Relaxed point defects in TaGe2 (Pnma)

Each is one defect in a periodic cell, named by the atoms that it adds and removes. Nearby atoms may have rearranged, and its site needn't be the most stable one. Unless it was free, the lattice is the bulk crystal's, which may come from another functional.

Ga in place of one Ta atom (GaGe32Ta15), relaxed in r2SCAN:
48
Lattice="-6.4868 -6.9702 0 6.4868 -6.9702 0 6.4868 0 8.937" pbc="T T T"
Ge -2.411 -9.582 0.385
Ge 4.076 -9.587 0.385
Ge -2.308 -6.099 0.377
Ge 4.09 -6.099 0.384
Ge -0.58 -11.271 1.112
Ge 5.907 -7.897 1.112
Ge -0.469 -7.855 1.18
Ge -0.469 -4.343 1.18
Ta 1.581 -9.592 1.536
Ta 1.598 -6.099 1.532
Ta 1.581 -2.606 1.536
Ga 1.72 -13.069 1.664
Ta -1.634 -9.583 2.922
Ta 4.853 -9.585 2.922
Ta 4.805 -6.099 2.936
Ta -1.615 -6.099 2.956
Ge 2.741 -7.849 3.282
Ge 2.741 -4.349 3.282
Ge 2.802 -11.268 3.442
Ge 2.802 -0.93 3.442
Ge 0.831 -9.583 4.088
Ge 0.866 -6.099 4.074
Ge 7.262 -6.099 4.149
Ge 0.831 -2.614 4.088
Ge 5.663 -11.332 4.847
Ge -0.824 -7.836 4.847
Ge 5.608 -7.861 4.858
Ge 5.608 -4.336 4.858
Ge 3.758 -13.069 5.638
Ge 3.735 -9.614 5.636
Ge 3.753 -6.099 5.634
Ge 3.735 -2.584 5.636
Ta 1.668 -7.86 6.01
Ta 8.13 -7.817 5.99
Ta 8.13 -4.381 5.99
Ta 1.668 -4.338 6.01
Ta 4.92 -11.334 7.413
Ta 4.865 -7.836 7.409
Ta 4.865 -4.362 7.409
Ta 4.92 -0.863 7.413
Ge 0.421 -6.099 7.471
Ge 6.973 -9.547 7.718
Ge 6.973 -2.651 7.718
Ge 6.988 -6.099 7.795
Ge 2.385 -7.865 8.555
Ge 8.88 -7.852 8.558
Ge 2.385 -4.333 8.555
Ge 8.88 -4.346 8.558

Ga in place of one Ge atom (GaGe31Ta16), relaxed in r2SCAN:
48
Lattice="-6.4868 -6.9702 0 6.4868 -6.9702 0 6.4868 0 8.937" pbc="T T T"
Ge -2.396 -9.586 0.383
Ge 4.091 -9.582 0.383
Ge -2.398 -6.099 0.379
Ge 4.088 -6.099 0.38
Ge -0.515 -11.333 1.212
Ge -0.515 -7.84 1.187
Ge 5.971 -7.835 1.212
Ge -0.515 -4.358 1.187
Ta 1.585 -13.069 1.496
Ta 1.578 -9.581 1.528
Ta 1.585 -6.099 1.533
Ta 1.578 -2.616 1.528
Ta -1.673 -9.574 2.94
Ta 4.814 -9.594 2.94
Ta -1.669 -6.099 2.936
Ta 4.8 -6.099 2.932
Ge 2.703 -11.339 3.279
Ge 2.722 -7.845 3.285
Ge 2.722 -4.353 3.285
Ge 2.703 -0.859 3.279
Ge 0.836 -9.585 4.086
Ge 0.838 -6.099 4.081
Ga 7.368 -6.099 4.074
Ge 0.836 -2.613 4.086
Ge 5.66 -7.819 4.849
Ge 5.66 -4.379 4.849
Ge 5.639 -11.331 4.853
Ge -0.848 -7.837 4.853
Ge 3.74 -13.069 5.647
Ge 3.78 -9.568 5.644
Ge 3.78 -2.63 5.644
Ge 3.757 -6.099 5.681
Ta 8.155 -7.87 6.021
Ta 1.661 -7.839 5.994
Ta 1.661 -4.359 5.994
Ta 8.155 -4.328 6.021
Ta 4.899 -11.329 7.404
Ta 4.918 -7.839 7.409
Ta 4.918 -4.359 7.409
Ta 4.899 -0.869 7.404
Ge 7.012 -6.099 7.731
Ge 7 -9.594 7.754
Ge 0.511 -6.099 7.753
Ge 7 -2.603 7.754
Ge 2.405 -7.847 8.545
Ge 2.405 -4.351 8.545
Ge 8.889 -7.842 8.559
Ge 8.889 -4.356 8.559
